Relaxed crystal structures

Y5C3P (P63/mmc), relaxed in r2SCAN:
{"group": "P6_3/mmc", "cell": {"a": 4.177, "c": 26.359}, "sites": [["Y", "2c", "1/3", "2/3", 0.25], ["Y", "4e", 0, 0, 0.1579], ["Y", "4f", "1/3", "2/3", 0.0555], ["C", "2b", 0, 0, 0.25], ["C", "4f", "1/3", "2/3", 0.1407], ["P", "2a", 0, 0, 0]]}

Y5C3P (Cmcm), relaxed in r2SCAN:
{"group": "Cmcm", "cell": {"a": 3.716, "b": 12.199, "c": 15.228}, "sites": [["C", "4a", 0, 0, 0], ["C", "8f", 0, 0.2743, 0.1062], ["P", "4c", 0, 0.5266, 0.25], ["Y", "4c", 0, 0.1904, 0.25], ["Y", "8f", 0, 0.3609, 0.548], ["Y", "8f", 0, 0.0959, 0.6346]]}

Y5C3P (Cm), relaxed in r2SCAN:
{"group": "Cm", "cell": {"a": 12.126, "b": 3.749, "c": 9.719, "beta": 122.72}, "sites": [["P", "2a", 0.2, 0, 0.8], ["C", "2a", 0.3738, 0, 0.5855], ["C", "2a", 0.561, 0, 0.3799], ["C", "2a", 0.7392, 0, 0.1753], ["Y", "2a", 0.1583, 0, 0.2995], ["Y", "2a", 0.3444, 0, 0.1372], ["Y", "2a", 0.5693, 0, 0.8614], ["Y", "2a", 0.7641, 0, 0.639], ["Y", "2a", -0.0404, 0, 0.4788]]}

Y5C3P (C2/m), relaxed in r2SCAN:
{"group": "C2/m", "cell": {"a": 12.408, "b": 3.677, "c": 15.855, "beta": 95.24}, "sites": [["C", "4i", -0.0153, 0, 0.038], ["C", "4i", 0.265, 0, 0.1075], ["C", "4i", 0.2717, 0, 0.405], ["P", "4i", 0.52, 0, 0.2751], ["Y", "4i", 0.1868, 0, 0.2496], ["Y", "4i", -0.111, 0, 0.1572], ["Y", "4i", -0.3538, 0, 0.0392], ["Y", "4i", -0.1006, 0, 0.3731], ["Y", "4i", -0.3456, 0, 0.4419]]}

Y5C3P (C2/m), relaxed in r2SCAN:
{"group": "C2/m", "cell": {"a": 12.219, "b": 3.709, "c": 16.302, "beta": 110.64}, "sites": [["P", "4i", 0.8032, 0, 0.3088], ["C", "4i", 0.4845, 0, 0.1608], ["C", "4i", 0.1621, 0, 0.0536], ["C", "4i", 0.6128, 0, 0.4489], ["Y", "4i", 0.4607, 0, 0.2984], ["Y", "4i", 0.1254, 0, 0.1849], ["Y", "4i", 0.82, 0, 0.0937], ["Y", "4i", 0.2264, 0, 0.4124], ["Y", "2b", 0, 0.5, 0], ["Y", "2c", 0, 0, 0.5]]}

Y5C3P (R3), relaxed in r2SCAN:
{"group": "R3", "cell": {"a": 11.407, "c": 13.649}, "sites": [["C", "9b", 0.1487, -0.0603, 0.2083], ["P", "9b", 0.1626, -0.038, 0.7183], ["C", "9b", -0.1394, -0.4423, 0.2923], ["C", "9b", -0.177, -0.472, 0.7852], ["Y", "9b", 0.1107, -0.2419, 0.3162], ["Y", "9b", 0.1714, -0.2518, 0.8069], ["Y", "9b", -0.3534, -0.2138, 0.5517], ["Y", "9b", -0.3601, -0.2246, 0.0629], ["Y", "3a", 0, 0, 0.3095], ["Y", "3a", 0, 0, 0.55], ["Y", "3a", 0, 0, 0.8999]]}

Y5C3P (Cm), relaxed in r2SCAN:
{"group": "Cm", "cell": {"a": 6.698, "b": 3.724, "c": 16.058, "beta": 102.89}, "sites": [["Y", "2a", 0, 0, 0], ["C", "2a", 0.3389, 0, 0.0718], ["C", "2a", 0.5236, 0, 0.1211], ["Y", "2a", 0.8656, 0, 0.1989], ["P", "2a", 0.2657, 0, 0.3132], ["Y", "2a", 0.6459, 0, 0.4128], ["Y", "2a", 0.4394, 0, 0.6229], ["C", "2a", 0.8182, 0, 0.7062], ["Y", "2a", 0.1993, 0, 0.7905]]}

Y5C3P (Cmcm), relaxed in r2SCAN:
{"group": "Cmcm", "cell": {"a": 3.71, "b": 12.031, "c": 31.138}, "sites": [["Y", "4a", 0, 0, 0], ["Y", "8f", 0, 0.2652, 0.0442], ["Y", "8f", 0, 0.5596, 0.0987], ["Y", "8f", 0, 0.2584, 0.1585], ["Y", "8f", 0, -0.0046, 0.1923], ["Y", "4c", 0, 0.7132, 0.25], ["C", "8f", 0, 0.6349, 0.0236], ["C", "8f", 0, 0.6223, 0.1746], ["C", "8f", 0, 0.353, 0.2281], ["P", "8f", 0, 0.8841, 0.1027]]}

Y5C3P (Cmcm), relaxed in r2SCAN:
{"group": "Cmcm", "cell": {"a": 3.722, "b": 12.07, "c": 61.845}, "sites": [["Y", "4a", 0, 0, 0], ["Y", "8f", 0, 0.2658, 0.0219], ["Y", "8f", 0, 0.5605, 0.0501], ["Y", "8f", 0, 0.2662, 0.0781], ["Y", "8f", 0, 0.0003, 0.1004], ["Y", "8f", 0, 0.7344, 0.122], ["Y", "8f", 0, 0.4404, 0.1505], ["Y", "8f", 0, 0.7323, 0.1781], ["Y", "8f", 0, -0.0042, 0.2015], ["Y", "8f", 0, 0.2691, 0.2217], ["Y", "4c", 0, 0.5511, 0.25], ["C", "8f", 0, 0.6352, 0.0121], ["C", "8f", 0, 0.6355, 0.0879], ["C", "8f", 0, 0.3649, 0.112], ["C", "8f", 0, 0.3638, 0.1873], ["C", "8f", 0, 0.6416, 0.213], ["C", "8f", 0, 0.9114, 0.2392], ["P", "8f", 0, 0.8892, 0.0499], ["P", "8f", 0, 0.1111, 0.1496]]}

Y5C3P (P21/m), relaxed in r2SCAN:
{"group": "P2_1/m", "cell": {"a": 11.095, "b": 12.363, "c": 11.097, "beta": 114.11}, "sites": [["Y", "2a", 0, 0, 0], ["Y", "4f", 0.1966, 0.0049, 0.7975], ["Y", "4f", 0.4001, 0.0001, 0.5999], ["Y", "4f", 0.2655, 0.1096, 0.2654], ["Y", "4f", 0.4662, 0.1095, 0.0656], ["Y", "4f", 0.6656, 0.1092, 0.8662], ["Y", "4f", 0.8688, 0.1091, 0.6671], ["Y", "4f", 0.0674, 0.1096, 0.4691], ["Y", "2e", 0.5607, 0.25, 0.5616], ["Y", "2e", 0.7564, 0.25, 0.3543], ["Y", "2e", 0.9595, 0.25, 0.1603], ["Y", "2e", 0.1607, 0.25, 0.9548], ["Y", "2e", 0.3562, 0.25, 0.7616], ["C", "4f", 0.6359, 0.0601, 0.6347], ["C", "4f", 0.8387, 0.0667, 0.4397], ["C", "4f", 0.0378, 0.0624, 0.2378], ["C", "4f", 0.235, 0.0601, 0.0363], ["C", "4f", 0.4358, 0.0598, 0.8342], ["C", "4f", 0.1124, 0.1967, 0.7118], ["P", "2e", 0.8905, 0.25, 0.887], ["P", "2e", 0.288, 0.25, 0.4914], ["P", "2e", 0.4881, 0.25, 0.2899], ["P", "2e", 0.688, 0.25, 0.0859]]}

Y5C3P (Pbam), relaxed in r2SCAN:
{"group": "Pbam", "cell": {"a": 12.322, "b": 15.252, "c": 3.712}, "sites": [["C", "2a", 0, 0, 0], ["C", "2d", 0, 0.5, 0.5], ["C", "4g", -0.039, 0.2954, 0], ["C", "4h", 0.2133, 0.1199, 0.5], ["P", "4g", 0.2458, 0.3732, 0], ["Y", "4h", 0.3673, 0.4742, 0.5], ["Y", "4h", 0.0756, 0.3563, 0.5], ["Y", "4h", 0.3355, 0.2451, 0.5], ["Y", "4g", 0.0917, 0.1538, 0], ["Y", "4g", 0.3703, 0.0568, 0]]}

Y5C3P (P2/m), relaxed in r2SCAN:
{"group": "P2/m", "cell": {"a": 13.161, "b": 3.686, "c": 7.211, "beta": 93.43}, "sites": [["C", "1a", 0, 0, 0], ["C", "1f", 0, 0.5, 0.5], ["C", "1e", 0.5, 0.5, 0], ["C", "1h", 0.5, 0.5, 0.5], ["C", "2m", 0.2926, 0, 0.7273], ["P", "2m", 0.2531, 0, 0.2286], ["Y", "2n", 0.0884, 0.5, 0.1833], ["Y", "2m", 0.106, 0, 0.6695], ["Y", "2n", 0.3158, 0.5, 0.9563], ["Y", "2n", 0.318, 0.5, 0.5022], ["Y", "2m", 0.4997, 0, 0.7502]]}

Y5C3As (Cmcm), relaxed in r2SCAN:
{"group": "Cmcm", "cell": {"a": 3.744, "b": 12.241, "c": 15.353}, "sites": [["C", "4a", 0, 0, 0], ["C", "8f", 0, 0.2747, 0.1049], ["As", "4c", 0, 0.5268, 0.25], ["Y", "4c", 0, 0.1963, 0.25], ["Y", "8f", 0, 0.3607, 0.5481], ["Y", "8f", 0, 0.0968, 0.6324]]}

Y5C3As (Pbam), relaxed in r2SCAN:
{"group": "Pbam", "cell": {"a": 12.407, "b": 15.386, "c": 3.741}, "sites": [["C", "2a", 0, 0, 0], ["C", "2d", 0, 0.5, 0.5], ["C", "4g", -0.0416, 0.2989, 0], ["C", "4h", 0.2098, 0.1198, 0.5], ["As", "4g", 0.2463, 0.3717, 0], ["Y", "4h", 0.3692, 0.4755, 0.5], ["Y", "4h", 0.072, 0.3565, 0.5], ["Y", "4h", 0.3343, 0.2419, 0.5], ["Y", "4g", 0.0911, 0.1537, 0], ["Y", "4g", 0.3708, 0.0558, 0]]}
